Relaxed surfaces of V2W3MoO17 (P-1)

Miller indices refer to the conventional cell with roughly a = 12.4 Å, b = 7.3 Å, c = 7.5 Å, alpha = 90.0°, beta = 97.1°, gamma = 72.9°. A slab's termination, or an adsorbate's site, needn't be the most stable one. Unless it was free, the lattice is the bulk crystal's, which may come from another functional.

A (11-1) slab (4 Mo, 68 O, 8 V and 12 W atoms), relaxed in r2SCAN with the first 42 atoms held:
92
Lattice="10.4506 0 0 -3.6591 11.7974 0 0 0 26.8599" pbc="T T F"
W -0.052 1.923 11.076
O 5.341 3.602 11.124
O 2.796 4.617 11.263
O -0.305 3.53 11.544
V 8.04 6.863 11.513
O -2.247 8.998 11.628
O 3.02 9.486 11.672
O 7.299 5.338 12.035
O 0.344 9.022 12.036
O 5.577 9.63 12.09
O 1.333 1.416 12.26
O 6.603 1.834 12.262
O 9.177 1.117 12.548
O 4.014 1.739 12.615
V 6.494 3.913 12.645
O 4.235 7.251 12.712
O -1.398 7.173 13.081
O 1.062 6.073 13.157
Mo 3.944 8.825 13.189
W -1.23 9.365 13.229
O -0.95 11.065 13.219
W 7.742 1.074 13.631
O 3.804 11.171 13.641
Mo 2.569 1.614 13.671
O 5.451 4.366 13.703
O 7.911 3.267 13.779
O 2.278 3.189 14.148
V 0.019 6.526 14.215
O 2.499 8.7 14.245
O -2.665 9.323 14.312
O -0.09 8.605 14.597
O 5.18 9.024 14.6
O 0.936 0.809 14.77
O 6.169 1.417 14.824
O -0.786 5.102 14.825
O 3.493 0.953 15.188
O 8.76 1.441 15.232
V 8.924 3.576 15.346
O 6.818 6.909 15.316
O 3.716 5.823 15.597
O 1.172 6.837 15.736
W 6.565 8.516 15.784
O 2.11 2.853 6.904
O -0.435 9.607 7.181
O 5.893 7.125 7.788
O 2.28 0.41 7.967
Mo -1.211 10.415 8.423
W 2.463 2.257 8.453
O 3.562 3.803 8.86
O -2.653 9.488 8.891
V 5.377 7.53 9.211
O 6.37 1.902 9.362
O 5.23 9.315 9.43
O 1.053 2.473 9.482
O 1.729 8.608 9.477
O 3.768 1.537 9.84
O 4.255 6.344 9.839
O -0.177 10.444 9.865
O 9.06 1.513 10.049
V 4.022 4.643 10.307
O -1.341 6.469 10.456
O 6.651 7.513 10.46
O -3.377 11.394 10.594
W 5.384 1.552 10.681
W 6.615 9.728 10.673
O 1.925 11.533 10.745
W 1.454 9.673 10.775
W 5.059 0.766 16.085
O 0.929 10.703 16.115
W -0.102 0.712 16.187
W 1.129 8.887 16.179
O 6.231 10.843 16.266
O -0.138 2.926 16.4
O 7.854 3.97 16.404
V 2.491 5.797 16.553
O -2.547 8.926 16.811
O 2.258 4.095 17.021
O 2.744 8.902 17.02
O 3.031 11.793 16.995
O 1.283 1.124 17.43
O 4.784 1.832 17.383
O 5.46 7.966 17.378
O 0.143 8.537 17.498
V 1.136 2.909 17.649
O 9.166 0.952 17.969
O 2.951 6.637 18
Mo 7.724 0.024 18.437
W 4.05 8.182 18.406
O 4.233 10.029 18.893
O 0.62 3.315 19.072
O 6.947 0.833 19.679
O 4.403 7.586 19.956

A (11-1) slab (6 Mo, 102 O, 12 V and 18 W atoms), relaxed in r2SCAN with the first 42 atoms held:
138
Lattice="10.4506 0 0 -3.6591 11.7974 0 0 0 32.0382" pbc="T T F"
Mo 2.569 1.614 13.671
O 5.451 4.366 13.703
O 7.911 3.267 13.779
O 2.278 3.189 14.148
V 0.019 6.526 14.215
O 2.499 8.7 14.245
O -2.665 9.323 14.312
O -0.09 8.605 14.597
O 5.18 9.024 14.6
O 0.936 0.809 14.77
O 6.169 1.417 14.824
O -0.786 5.102 14.825
O 3.493 0.953 15.188
O 8.76 1.441 15.232
V 8.924 3.576 15.346
O 6.818 6.909 15.316
O 3.716 5.823 15.597
O 1.172 6.837 15.736
W 6.565 8.516 15.784
O 1.552 10.729 15.784
W 1.299 9.018 15.875
W -0.15 0.742 16.163
W 5.034 1.244 16.254
O -0.024 2.923 16.302
O 6.387 10.829 16.254
O 7.882 3.938 16.441
O 4.781 2.851 16.722
V 2.675 6.184 16.692
O 2.839 8.319 16.807
O -2.345 8.807 16.85
O 1.934 4.658 17.214
O 5.43 8.343 17.214
O 0.212 8.951 17.268
O 6.419 0.737 17.438
O 1.239 1.155 17.441
O 3.813 0.437 17.727
O 9.1 1.06 17.794
V 1.129 3.234 17.824
O -1.129 6.571 17.89
O 6.148 5.394 18.335
O 3.688 6.494 18.259
Mo -1.42 8.146 18.367
O 1.858 2.931 7.079
O -0.428 9.872 7.27
O 5.731 6.849 7.906
O 2.029 0.512 8.195
W 2.257 2.369 8.628
Mo -1.272 10.525 8.556
O -2.654 9.457 8.931
O 3.397 3.875 8.992
V 5.354 7.377 9.333
O 6.256 1.854 9.418
O 1.67 8.792 9.379
O 5.213 9.184 9.427
O 0.904 2.683 9.714
O 3.67 1.569 9.89
O -0.247 10.501 10.002
O 4.148 6.358 10.104
O 8.929 1.745 10.172
O 6.724 7.393 10.448
V 3.886 4.638 10.483
O -1.17 6.392 10.522
W 6.576 9.672 10.638
O 6.899 11.36 10.566
W 5.262 1.562 10.749
W 1.452 9.673 10.815
O 1.875 11.532 10.936
O 5.286 3.653 11.145
W -0.252 2.115 11.276
O 2.679 4.514 11.469
V 8.171 6.794 11.535
O -2.278 8.945 11.605
O 3.035 9.245 11.635
O -0.585 3.677 11.877
O 7.31 5.33 12.021
O 0.335 8.871 11.988
O 5.555 9.54 12.087
O 1.334 1.45 12.249
O 6.621 1.898 12.25
O 9.194 1.089 12.648
O 3.994 1.68 12.592
V 6.534 3.892 12.69
O 4.284 7.136 12.874
O 1.053 6.095 13.139
O -1.412 7.152 13.117
Mo 3.972 8.738 13.23
W -1.268 9.328 13.209
O -0.915 11.007 13.164
W 7.676 1.06 13.616
O 3.728 11.158 13.555
W 3.922 8.7 18.422
O 4.211 10.4 18.483
W 2.416 0.432 18.829
Mo 7.626 1.023 18.808
O 2.56 2.608 18.921
O 0.096 3.665 18.899
O -1.596 10.551 18.874
O 7.314 2.625 19.165
V 5.065 5.868 19.348
O 7.604 8.08 19.446
O 2.405 8.671 19.39
O 4.978 7.862 19.788
O -0.186 8.311 19.789
O 6.044 0.221 19.952
O 0.813 0.889 20.05
O 4.289 4.43 20.018
O 1.733 6.084 20.161
O 8.563 0.515 20.403
O 3.426 0.815 20.433
V 3.428 2.966 20.504
O -1.53 5.246 20.569
W 1.401 7.645 20.762
O 6.313 6.107 20.893
O 6.065 10.026 21.102
W 10.147 0.087 21.223
W 6.337 8.198 21.289
W 5.023 0.088 21.4
O 2.318 3.368 21.516
O 1.04 10.198 21.472
O 4.874 2.367 21.59
V 7.713 5.122 21.555
O 7.45 3.403 21.935
O 2.67 8.015 21.867
O -2.264 11.057 22.037
O -2.522 8.191 22.148
O 0.245 7.077 22.325
O 6.386 0.576 22.611
O 5.342 7.906 22.62
O 9.929 0.968 22.659
V 6.245 2.383 22.705
O 8.202 5.885 23.046
O 3.803 0.304 23.107
W -1.109 7.392 23.411
Mo -1.239 11.032 23.482
O -0.881 9.248 23.843
O 5.868 2.912 24.133
O -2.083 11.686 24.768
O -0.709 6.83 24.959

A (010) slab (4 Mo, 68 O, 8 V and 12 W atoms), relaxed in r2SCAN with the first 46 atoms held:
92
Lattice="7.4869 0 0 -1.5507 12.2501 0 0 0 29.7861" pbc="T T F"
O 2.168 7.545 11.946
O 1.691 1.41 11.984
O 5.331 7.544 11.999
O 5.911 1.017 12.106
O 3.724 5.288 12.416
Mo 5.727 5.997 12.491
W 1.976 5.468 12.609
O 0.017 6.058 12.73
V 4.128 11.232 12.742
O 5.599 10.749 12.874
O 5.928 3.718 13.195
O 1.576 3.873 13.154
O 3.098 9.851 13.168
O 3.785 2.128 13.42
O 0.532 9.135 13.376
V 1.97 8.579 13.568
W 5.566 2.101 13.667
W 1.818 1.627 13.859
O 0 1.712 14.084
O 2.125 6.563 14.193
O 2.178 0.045 14.344
O 5.349 0.002 14.301
O 5.28 6.09 14.331
O 5.314 8.615 15.443
O 2.212 2.571 15.455
O 2.143 8.659 15.485
O 5.367 2.097 15.593
O 0.004 6.948 15.703
W 5.673 7.033 15.928
W 1.926 6.56 16.119
V 5.521 0.081 16.218
O 3.707 6.533 16.366
O 5.409 11.776 16.41
O 5.915 4.787 16.632
O 1.564 4.942 16.591
O 2.843 11.059 16.618
O 0.342 10.162 16.912
V 1.813 9.679 17.044
O -0.012 2.603 17.056
W 5.516 3.193 17.177
Mo 1.765 2.663 17.295
O 3.768 3.373 17.37
O 1.581 7.644 17.68
O 2.161 1.116 17.787
O 5.323 1.116 17.84
O 5.801 7.251 17.802
O 5.478 4.153 7.166
O 5.425 6.596 8.286
O 0.206 4.922 8.408
O 5.131 0.16 8.683
W 5.612 4.952 8.672
O 4.848 9.959 8.827
O 3.635 4.593 8.971
O 1.696 2.782 9.157
W 1.827 4.728 9.161
O 2.136 6.651 9.157
V 3.543 10.675 9.3
O 2.242 9.483 9.437
O 0.838 12.101 9.427
O 5.956 2.815 9.529
O -0.024 0.736 10.025
Mo 1.687 1.205 10.145
W 5.462 1.273 10.143
O 0.109 8.038 10.195
V 1.671 7.979 10.187
O 3.792 1.672 10.527
O 5.777 5.189 10.804
O 1.399 4.869 10.863
O 3.715 11.256 10.943
O 2.226 9.655 18.843
O 6.093 3.792 18.923
O 1.715 3.472 18.983
O 3.699 6.989 19.259
O 7.383 0.622 19.591
V 5.82 0.681 19.599
W 2.03 7.388 19.643
Mo 5.805 7.456 19.642
O 0.029 7.924 19.761
O 1.536 5.845 20.257
O 3.699 11.427 20.349
O 5.103 8.81 20.359
V 2.397 10.236 20.486
O 5.356 2.01 20.629
W 5.664 3.932 20.625
O 5.796 5.878 20.629
O 3.856 4.068 20.816
O 1.093 10.952 20.959
W 1.88 3.708 21.115
O 2.361 8.5 21.103
O -0.201 3.738 21.378
O 2.067 2.065 21.5
O 2.014 4.508 22.62
